Relaxed structures from a DFT study of interstitial H in Si2N2O (Cmc21)

They can include metastable forms and reference structures, such as a clean host or a free molecule. Learned potentials proposed many of the starting structures, and made any amorphous part.

The perfect supercell (64 N, 32 O and 64 Si atoms), relaxed in DD-r2SCAN:
160
Lattice="4.4423 8.2515 -9.7118 -4.4423 -8.2515 -9.7118 -13.327 -2.7505 0" pbc="T T T"
N -1.969 -0.677 -18.659
Si -11.75 -3.571 -16.993
Si -10.462 -0.82 -16.993
Si -7.308 -0.82 -16.993
Si -1.577 -0.82 -16.993
O -13.327 -3.853 -16.777
O -8.885 -1.103 -16.777
N -11.358 -2.073 -16.231
N -6.411 -2.073 -16.231
N -2.474 -2.073 -16.231
N -6.916 0.677 -16.231
N -1.969 0.677 -16.231
Si -10.462 -4.681 -14.565
Si -7.308 -4.681 -14.565
Si -11.75 -1.93 -14.565
Si -6.019 -1.93 -14.565
Si -2.865 -1.93 -14.565
Si -10.462 0.82 -14.565
Si -7.308 0.82 -14.565
Si -1.577 0.82 -14.565
O -8.885 -4.398 -14.349
O -4.442 -1.648 -14.349
O -8.885 1.103 -14.349
O 0 1.103 -14.349
N -10.853 -6.178 -13.803
N -11.358 -3.428 -13.803
N -6.411 -3.428 -13.803
N -2.474 -3.428 -13.803
N -10.853 -0.677 -13.803
N -6.916 -0.677 -13.803
N -1.969 -0.677 -13.803
N -6.411 2.073 -13.803
N -2.474 2.073 -13.803
Si -10.462 -6.321 -12.137
Si -7.308 -6.321 -12.137
Si -11.75 -3.571 -12.137
Si -6.019 -3.571 -12.137
Si -2.865 -3.571 -12.137
Si -10.462 -0.82 -12.137
Si -7.308 -0.82 -12.137
Si -1.577 -0.82 -12.137
Si -6.019 1.93 -12.137
Si -2.865 1.93 -12.137
Si -1.577 4.681 -12.137
Si 1.577 4.681 -12.137
O -8.885 -6.604 -11.921
O -13.327 -3.853 -11.921
O -4.442 -3.853 -11.921
O -8.885 -1.103 -11.921
O -4.442 1.648 -11.921
O 0 4.398 -11.921
N -15.296 -7.574 -11.375
N -11.358 -7.574 -11.375
N -10.853 -4.824 -11.375
N -6.916 -4.824 -11.375
N -11.358 -2.073 -11.375
N -6.411 -2.073 -11.375
N -2.474 -2.073 -11.375
N -10.853 0.677 -11.375
N -6.916 0.677 -11.375
N -1.969 0.677 -11.375
N -6.411 3.428 -11.375
N -2.474 3.428 -11.375
N 1.969 6.178 -11.375
Si -16.192 -10.182 -9.709
Si -14.904 -7.431 -9.709
Si -11.75 -7.431 -9.709
Si -6.019 -7.431 -9.709
Si -10.462 -4.681 -9.709
Si -7.308 -4.681 -9.709
Si -11.75 -1.93 -9.709
Si -6.019 -1.93 -9.709
Si -2.865 -1.93 -9.709
Si -10.462 0.82 -9.709
Si -7.308 0.82 -9.709
Si -1.577 0.82 -9.709
Si -6.019 3.571 -9.709
Si -2.865 3.571 -9.709
Si -1.577 6.321 -9.709
Si 1.577 6.321 -9.709
O -13.327 -7.149 -9.493
O -4.442 -7.149 -9.493
O -8.885 -4.398 -9.493
O -4.442 -1.648 -9.493
O -8.885 1.103 -9.493
O 0 1.103 -9.493
O -4.442 3.853 -9.493
O 0 6.604 -9.493
N -15.296 -8.929 -8.947
N -11.358 -8.929 -8.947
N -10.853 -6.178 -8.947
N -6.916 -6.178 -8.947
N -11.358 -3.428 -8.947
N -6.411 -3.428 -8.947
N -2.474 -3.428 -8.947
N -10.853 -0.677 -8.947
N -6.916 -0.677 -8.947
N -1.969 -0.677 -8.947
N -6.411 2.073 -8.947
N -2.474 2.073 -8.947
N -6.916 4.824 -8.947
N -1.969 4.824 -8.947
N 1.969 4.824 -8.947
Si -10.462 -6.321 -7.281
Si -7.308 -6.321 -7.281
Si -11.75 -3.571 -7.281
Si -6.019 -3.571 -7.281
Si -2.865 -3.571 -7.281
Si -10.462 -0.82 -7.281
Si -7.308 -0.82 -7.281
Si -1.577 -0.82 -7.281
Si -6.019 1.93 -7.281
Si -2.865 1.93 -7.281
Si -1.577 4.681 -7.281
Si 1.577 4.681 -7.281
O -8.885 -6.604 -7.065
O -13.327 -3.853 -7.065
O -4.442 -3.853 -7.065
O -8.885 -1.103 -7.065
O -4.442 1.648 -7.065
O 0 4.398 -7.065
N -15.296 -7.574 -6.519
N -10.853 -4.824 -6.519
N -6.916 -4.824 -6.519
N -11.358 -2.073 -6.519
N -6.411 -2.073 -6.519
N -2.474 -2.073 -6.519
N -10.853 0.677 -6.519
N -6.916 0.677 -6.519
N -1.969 0.677 -6.519
N -6.411 3.428 -6.519
N -2.474 3.428 -6.519
Si -10.462 -4.681 -4.853
Si -7.308 -4.681 -4.853
Si -11.75 -1.93 -4.853
Si -6.019 -1.93 -4.853
Si -2.865 -1.93 -4.853
Si -10.462 0.82 -4.853
Si -7.308 0.82 -4.853
Si -1.577 0.82 -4.853
O -8.885 -4.398 -4.637
O -4.442 -1.648 -4.637
O -8.885 1.103 -4.637
O 0 1.103 -4.637
N -11.358 -3.428 -4.091
N -6.411 -3.428 -4.091
N -2.474 -3.428 -4.091
N -10.853 -0.677 -4.091
N -6.916 -0.677 -4.091
N -1.969 -0.677 -4.091
N -2.474 2.073 -4.091
Si -11.75 -3.571 -2.426
Si -10.462 -0.82 -2.426
Si -7.308 -0.82 -2.426
Si -1.577 -0.82 -2.426
O -13.327 -3.853 -2.209
O -8.885 -1.103 -2.209
N -11.358 -2.073 -1.663
N -6.411 -2.073 -1.663
N -1.969 0.677 -1.663

The perfect supercell (64 N, 32 O and 64 Si atoms), relaxed in HISS:
160
Lattice="4.4423 8.2515 -9.7118 -4.4423 -8.2515 -9.7118 -13.327 -2.7505 0" pbc="T T T"
N -1.974 -0.675 -18.657
Si -11.748 -3.57 -16.993
Si -10.464 -0.82 -16.993
Si -7.305 -0.82 -16.993
Si -1.58 -0.82 -16.993
O -13.327 -3.849 -16.782
O -8.885 -1.098 -16.782
N -11.353 -2.076 -16.229
N -6.416 -2.076 -16.229
N -2.468 -2.076 -16.229
N -6.911 0.675 -16.229
N -1.974 0.675 -16.229
Si -10.464 -4.681 -14.565
Si -7.305 -4.681 -14.565
Si -11.747 -1.931 -14.565
Si -6.022 -1.931 -14.565
Si -2.863 -1.931 -14.565
Si -10.464 0.82 -14.565
Si -7.305 0.82 -14.565
Si -1.579 0.82 -14.565
O -8.885 -4.403 -14.354
O -4.442 -1.652 -14.354
O -8.885 1.098 -14.354
O 0 1.098 -14.354
N -10.859 -6.176 -13.801
N -11.353 -3.425 -13.801
N -6.416 -3.425 -13.801
N -2.468 -3.425 -13.801
N -10.859 -0.675 -13.801
N -6.911 -0.675 -13.801
N -1.974 -0.675 -13.801
N -6.416 2.076 -13.801
N -2.468 2.076 -13.801
Si -10.464 -6.321 -12.137
Si -7.305 -6.321 -12.137
Si -11.748 -3.57 -12.137
Si -6.022 -3.57 -12.137
Si -2.863 -3.57 -12.137
Si -10.464 -0.82 -12.137
Si -7.305 -0.82 -12.137
Si -1.579 -0.82 -12.137
Si -6.022 1.931 -12.137
Si -2.863 1.931 -12.137
Si -1.58 4.681 -12.137
Si 1.579 4.681 -12.137
O -8.885 -6.599 -11.926
O -13.327 -3.849 -11.926
O -4.442 -3.849 -11.926
O -8.885 -1.098 -11.926
O -4.442 1.652 -11.926
O 0 4.403 -11.926
N -15.301 -7.577 -11.373
N -11.353 -7.577 -11.373
N -10.859 -4.826 -11.373
N -6.911 -4.826 -11.373
N -11.353 -2.076 -11.373
N -6.416 -2.076 -11.373
N -2.468 -2.076 -11.373
N -10.859 0.675 -11.373
N -6.911 0.675 -11.373
N -1.974 0.675 -11.373
N -6.416 3.425 -11.373
N -2.468 3.425 -11.373
N 1.974 6.176 -11.373
Si -16.19 -10.182 -9.709
Si -14.906 -7.432 -9.709
Si -11.747 -7.432 -9.709
Si -6.022 -7.432 -9.709
Si -10.464 -4.681 -9.709
Si -7.305 -4.681 -9.709
Si -11.747 -1.931 -9.709
Si -6.022 -1.931 -9.709
Si -2.863 -1.931 -9.709
Si -10.464 0.82 -9.709
Si -7.305 0.82 -9.709
Si -1.579 0.82 -9.709
Si -6.022 3.57 -9.709
Si -2.863 3.57 -9.709
Si -1.579 6.321 -9.709
Si 1.58 6.321 -9.709
O -13.327 -7.153 -9.498
O -4.442 -7.153 -9.498
O -8.885 -4.403 -9.498
O -4.442 -1.652 -9.498
O -8.885 1.098 -9.498
O 0 1.098 -9.498
O -4.442 3.849 -9.498
O 0 6.599 -9.498
N -15.301 -8.926 -8.945
N -11.353 -8.926 -8.945
N -10.859 -6.176 -8.945
N -6.911 -6.176 -8.945
N -11.353 -3.425 -8.945
N -6.416 -3.425 -8.945
N -2.468 -3.425 -8.945
N -10.859 -0.675 -8.945
N -6.911 -0.675 -8.945
N -1.974 -0.675 -8.945
N -6.416 2.076 -8.945
N -2.468 2.076 -8.945
N -6.911 4.826 -8.945
N -1.974 4.826 -8.945
N 1.974 4.826 -8.945
Si -10.464 -6.321 -7.281
Si -7.305 -6.321 -7.281
Si -11.748 -3.57 -7.281
Si -6.022 -3.57 -7.281
Si -2.863 -3.57 -7.281
Si -10.464 -0.82 -7.281
Si -7.305 -0.82 -7.281
Si -1.579 -0.82 -7.281
Si -6.022 1.931 -7.281
Si -2.863 1.931 -7.281
Si -1.579 4.681 -7.281
Si 1.579 4.681 -7.281
O -8.885 -6.599 -7.07
O -13.327 -3.849 -7.07
O -4.442 -3.849 -7.07
O -8.885 -1.098 -7.07
O -4.442 1.652 -7.07
O 0 4.403 -7.07
N -15.301 -7.577 -6.517
N -10.859 -4.826 -6.517
N -6.911 -4.826 -6.517
N -11.353 -2.076 -6.517
N -6.416 -2.076 -6.517
N -2.468 -2.076 -6.517
N -10.859 0.675 -6.517
N -6.911 0.675 -6.517
N -1.974 0.675 -6.517
N -6.416 3.425 -6.517
N -2.468 3.425 -6.517
Si -10.464 -4.681 -4.853
Si -7.305 -4.681 -4.853
Si -11.748 -1.931 -4.853
Si -6.022 -1.931 -4.853
Si -2.863 -1.931 -4.853
Si -10.464 0.82 -4.853
Si -7.305 0.82 -4.853
Si -1.579 0.82 -4.853
O -8.885 -4.403 -4.642
O -4.442 -1.652 -4.642
O -8.885 1.098 -4.642
O 0 1.098 -4.642
N -11.353 -3.425 -4.089
N -6.416 -3.425 -4.089
N -2.468 -3.425 -4.089
N -10.859 -0.675 -4.089
N -6.911 -0.675 -4.089
N -1.974 -0.675 -4.089
N -2.468 2.076 -4.089
Si -11.748 -3.57 -2.425
Si -10.464 -0.82 -2.425
Si -7.305 -0.82 -2.425
Si -1.579 -0.82 -2.425
O -13.327 -3.849 -2.214
O -8.885 -1.098 -2.214
N -11.353 -2.076 -1.661
N -6.416 -2.076 -1.661
N -1.974 0.675 -1.661

The perfect supercell (64 N, 32 O and 64 Si atoms), relaxed in r2SCAN:
160
Lattice="4.4423 8.2515 -9.7118 -4.4423 -8.2515 -9.7118 -13.327 -2.7505 0" pbc="T T T"
N -1.939 -0.683 -18.671
Si -11.757 -3.58 -16.996
Si -10.455 -0.829 -16.996
Si -7.314 -0.829 -16.996
Si -1.57 -0.829 -16.996
O -13.327 -3.912 -16.746
O -8.885 -1.161 -16.746
N -11.388 -2.068 -16.243
N -6.381 -2.068 -16.243
N -2.503 -2.068 -16.243
N -6.946 0.683 -16.243
N -1.939 0.683 -16.243
Si -10.455 -4.672 -14.568
Si -7.314 -4.672 -14.568
Si -11.757 -1.921 -14.568
Si -6.013 -1.921 -14.568
Si -2.872 -1.921 -14.568
Si -10.455 0.829 -14.568
Si -7.314 0.829 -14.568
Si -1.57 0.829 -14.568
O -8.885 -4.34 -14.318
O -4.442 -1.589 -14.318
O -8.885 1.161 -14.318
O 0 1.161 -14.318
N -10.824 -6.184 -13.815
N -11.388 -3.433 -13.815
N -6.381 -3.433 -13.815
N -2.503 -3.433 -13.815
N -10.824 -0.683 -13.815
N -6.946 -0.683 -13.815
N -1.939 -0.683 -13.815
N -6.381 2.068 -13.815
N -2.503 2.068 -13.815
Si -10.455 -6.33 -12.141
Si -7.314 -6.33 -12.141
Si -11.757 -3.58 -12.141
Si -6.013 -3.58 -12.141
Si -2.872 -3.58 -12.141
Si -10.455 -0.829 -12.141
Si -7.314 -0.829 -12.141
Si -1.57 -0.829 -12.141
Si -6.013 1.921 -12.141
Si -2.872 1.921 -12.141
Si -1.57 4.672 -12.141
Si 1.57 4.672 -12.141
O -8.885 -6.662 -11.89
O -13.327 -3.912 -11.89
O -4.442 -3.912 -11.89
O -8.885 -1.161 -11.89
O -4.442 1.589 -11.89
O 0 4.34 -11.89
N -15.266 -7.569 -11.387
N -11.388 -7.569 -11.387
N -10.824 -4.818 -11.387
N -6.946 -4.818 -11.387
N -11.388 -2.068 -11.387
N -6.381 -2.068 -11.387
N -2.503 -2.068 -11.387
N -10.824 0.683 -11.387
N -6.946 0.683 -11.387
N -1.939 0.683 -11.387
N -6.381 3.433 -11.387
N -2.503 3.433 -11.387
N 1.939 6.184 -11.387
Si -16.199 -10.173 -9.713
Si -14.897 -7.422 -9.713
Si -11.757 -7.422 -9.713
Si -6.013 -7.422 -9.713
Si -10.455 -4.672 -9.713
Si -7.314 -4.672 -9.713
Si -11.757 -1.921 -9.713
Si -6.013 -1.921 -9.713
Si -2.872 -1.921 -9.713
Si -10.455 0.829 -9.713
Si -7.314 0.829 -9.713
Si -1.57 0.829 -9.713
Si -6.013 3.58 -9.713
Si -2.872 3.58 -9.713
Si -1.57 6.33 -9.713
Si 1.57 6.33 -9.713
O -13.327 -7.09 -9.462
O -4.442 -7.09 -9.462
O -8.885 -4.34 -9.462
O -4.442 -1.589 -9.462
O -8.885 1.161 -9.462
O 0 1.161 -9.462
O -4.442 3.912 -9.462
O 0 6.662 -9.462
N -15.266 -8.934 -8.959
N -11.388 -8.934 -8.959
N -10.824 -6.184 -8.959
N -6.946 -6.184 -8.959
N -11.388 -3.433 -8.959
N -6.381 -3.433 -8.959
N -2.503 -3.433 -8.959
N -10.824 -0.683 -8.959
N -6.946 -0.683 -8.959
N -1.939 -0.683 -8.959
N -6.381 2.068 -8.959
N -2.503 2.068 -8.959
N -6.946 4.818 -8.959
N -1.939 4.818 -8.959
N 1.939 4.818 -8.959
Si -10.455 -6.33 -7.285
Si -7.314 -6.33 -7.285
Si -11.757 -3.58 -7.285
Si -6.013 -3.58 -7.285
Si -2.872 -3.58 -7.285
Si -10.455 -0.829 -7.285
Si -7.314 -0.829 -7.285
Si -1.57 -0.829 -7.285
Si -6.013 1.921 -7.285
Si -2.872 1.921 -7.285
Si -1.57 4.672 -7.285
Si 1.57 4.672 -7.285
O -8.885 -6.662 -7.034
O -13.327 -3.912 -7.034
O -4.442 -3.912 -7.034
O -8.885 -1.161 -7.034
O -4.442 1.589 -7.034
O 0 4.34 -7.034
N -15.266 -7.569 -6.531
N -10.824 -4.818 -6.531
N -6.946 -4.818 -6.531
N -11.388 -2.068 -6.531
N -6.381 -2.068 -6.531
N -2.503 -2.068 -6.531
N -10.824 0.683 -6.531
N -6.946 0.683 -6.531
N -1.939 0.683 -6.531
N -6.381 3.433 -6.531
N -2.503 3.433 -6.531
Si -10.455 -4.672 -4.857
Si -7.314 -4.672 -4.857
Si -11.757 -1.921 -4.857
Si -6.013 -1.921 -4.857
Si -2.872 -1.921 -4.857
Si -10.455 0.829 -4.857
Si -7.314 0.829 -4.857
Si -1.57 0.829 -4.857
O -8.885 -4.34 -4.606
O -4.442 -1.589 -4.606
O -8.885 1.161 -4.606
O 0 1.161 -4.606
N -11.388 -3.433 -4.103
N -6.381 -3.433 -4.103
N -2.503 -3.433 -4.103
N -10.824 -0.683 -4.103
N -6.946 -0.683 -4.103
N -1.939 -0.683 -4.103
N -2.503 2.068 -4.103
Si -11.757 -3.58 -2.429
Si -10.455 -0.829 -2.429
Si -7.314 -0.829 -2.429
Si -1.57 -0.829 -2.429
O -13.327 -3.912 -2.178
O -8.885 -1.161 -2.178
N -11.388 -2.068 -1.675
N -6.381 -2.068 -1.675
N -1.939 0.683 -1.675

A periodic cell (1 H, 64 N, 32 O and 64 Si atoms, net moment 1 μB), relaxed in HSE06:
161
Lattice="4.4423 8.2515 -9.7118 -4.4423 -8.2515 -9.7118 -13.327 -2.7505 0" pbc="T T T"
N -1.966 -0.688 -18.668
Si -11.752 -3.585 -17.001
Si -10.46 -0.832 -16.999
Si -7.314 -0.831 -17.001
Si -1.573 -0.834 -17.002
O -13.326 -3.902 -16.771
O -8.887 -1.147 -16.763
N -11.378 -2.077 -16.243
N -6.393 -2.074 -16.246
N -2.491 -2.077 -16.244
N -6.934 0.675 -16.244
N -1.948 0.673 -16.244
Si -10.459 -4.68 -14.572
Si -7.315 -4.678 -14.574
Si -11.755 -1.929 -14.572
Si -6.016 -1.926 -14.575
Si -2.868 -1.927 -14.574
Si -10.457 0.823 -14.571
Si -7.312 0.825 -14.573
Si -1.572 0.823 -14.573
O -8.887 -4.363 -14.334
O -4.442 -1.614 -14.336
O -8.884 1.141 -14.335
O 0 1.141 -14.333
N -10.833 -6.187 -13.814
N -11.379 -3.436 -13.816
N -6.404 -3.429 -13.819
N -2.481 -3.431 -13.819
N -10.834 -0.685 -13.816
N -6.933 -0.681 -13.816
N -1.95 -0.683 -13.816
N -6.391 2.068 -13.816
N -2.492 2.066 -13.816
Si -6.019 -3.577 -12.152
Si -2.866 -3.578 -12.151
Si -10.455 -6.334 -12.144
Si -7.309 -6.331 -12.143
Si -11.754 -3.584 -12.144
Si -10.457 -0.833 -12.145
Si -7.312 -0.83 -12.145
Si -1.572 -0.831 -12.145
Si -6.014 1.919 -12.145
Si -2.869 1.918 -12.145
Si -1.572 4.668 -12.145
Si 1.574 4.669 -12.144
O -8.881 -6.648 -11.904
O -13.327 -3.9 -11.906
O -4.443 -3.885 -11.949
O -8.884 -1.149 -11.907
O -4.441 1.6 -11.906
O 0.001 4.353 -11.905
N -15.281 -7.574 -11.388
N -11.373 -7.579 -11.388
N -10.836 -4.828 -11.388
N -6.931 -4.823 -11.388
N -11.375 -2.077 -11.388
N -6.393 -2.073 -11.387
N -2.491 -2.074 -11.387
N -10.834 0.674 -11.388
N -6.935 0.677 -11.388
N -1.948 0.675 -11.388
N -6.389 3.426 -11.388
N -2.489 3.423 -11.388
N 1.951 6.175 -11.387
Si -16.191 -10.19 -9.713
Si -14.901 -7.429 -9.716
Si -11.754 -7.431 -9.717
Si -6.02 -7.44 -9.713
H -4.438 -4.846 -9.703
Si -10.458 -4.681 -9.717
Si -7.311 -4.679 -9.717
Si -11.752 -1.929 -9.717
Si -6.018 -1.925 -9.716
Si -2.866 -1.925 -9.715
Si -10.457 0.822 -9.716
Si -7.312 0.825 -9.717
Si -1.57 0.824 -9.717
Si -6.007 3.57 -9.717
Si -2.864 3.571 -9.717
Si -1.576 6.322 -9.717
Si 1.567 6.319 -9.717
O -4.442 -7.179 -9.459
O -13.326 -7.119 -9.482
O -8.885 -4.37 -9.481
O -4.442 -1.624 -9.477
O -8.885 1.143 -9.478
O 0.003 1.14 -9.479
O -4.436 3.886 -9.481
O -0.005 6.638 -9.482
N -15.284 -8.935 -8.959
N -11.378 -8.937 -8.96
N -10.837 -6.187 -8.959
N -6.927 -6.185 -8.959
N -11.375 -3.436 -8.96
N -6.416 -3.422 -8.951
N -2.468 -3.421 -8.95
N -10.831 -0.686 -8.961
N -6.932 -0.679 -8.959
N -1.951 -0.679 -8.958
N -6.389 2.065 -8.96
N -2.488 2.067 -8.959
N -6.916 4.813 -8.955
N -1.948 4.816 -8.959
N 1.946 4.813 -8.96
Si -10.456 -6.333 -7.289
Si -7.309 -6.333 -7.288
Si -11.753 -3.583 -7.289
Si -6.017 -3.579 -7.286
Si -2.866 -3.578 -7.285
Si -10.455 -0.833 -7.289
Si -7.311 -0.831 -7.288
Si -1.571 -0.83 -7.287
Si -6.013 1.917 -7.288
Si -2.868 1.919 -7.288
Si -1.573 4.669 -7.288
Si 1.572 4.667 -7.288
O -8.883 -6.649 -7.053
O -13.326 -3.9 -7.051
O -4.442 -3.891 -7.057
O -8.883 -1.15 -7.05
O -4.44 1.6 -7.051
O 0 4.351 -7.047
N -15.28 -7.577 -6.53
N -10.833 -4.826 -6.532
N -6.931 -4.827 -6.53
N -11.376 -2.076 -6.532
N -6.391 -2.073 -6.528
N -2.491 -2.072 -6.528
N -10.833 0.674 -6.533
N -6.932 0.674 -6.531
N -1.948 0.676 -6.53
N -6.393 3.422 -6.53
N -2.494 3.426 -6.532
Si -10.456 -4.677 -4.861
Si -7.311 -4.679 -4.86
Si -11.753 -1.927 -4.861
Si -6.013 -1.927 -4.858
Si -2.869 -1.926 -4.857
Si -10.454 0.823 -4.862
Si -7.309 0.821 -4.86
Si -1.571 0.824 -4.859
O -8.883 -4.36 -4.623
O -4.441 -1.609 -4.618
O -8.881 1.138 -4.623
O 0.002 1.141 -4.621
N -11.375 -3.434 -4.104
N -6.39 -3.435 -4.104
N -2.492 -3.434 -4.103
N -10.834 -0.683 -4.104
N -6.935 -0.685 -4.103
N -1.949 -0.682 -4.102
N -2.49 2.069 -4.103
Si -11.753 -3.583 -2.432
Si -10.46 -0.83 -2.432
Si -7.313 -0.832 -2.432
Si -1.571 -0.832 -2.431
O -13.325 -3.903 -2.195
O -8.887 -1.145 -2.192
N -11.378 -2.075 -1.675
N -6.396 -2.078 -1.676
N -1.947 0.675 -1.675
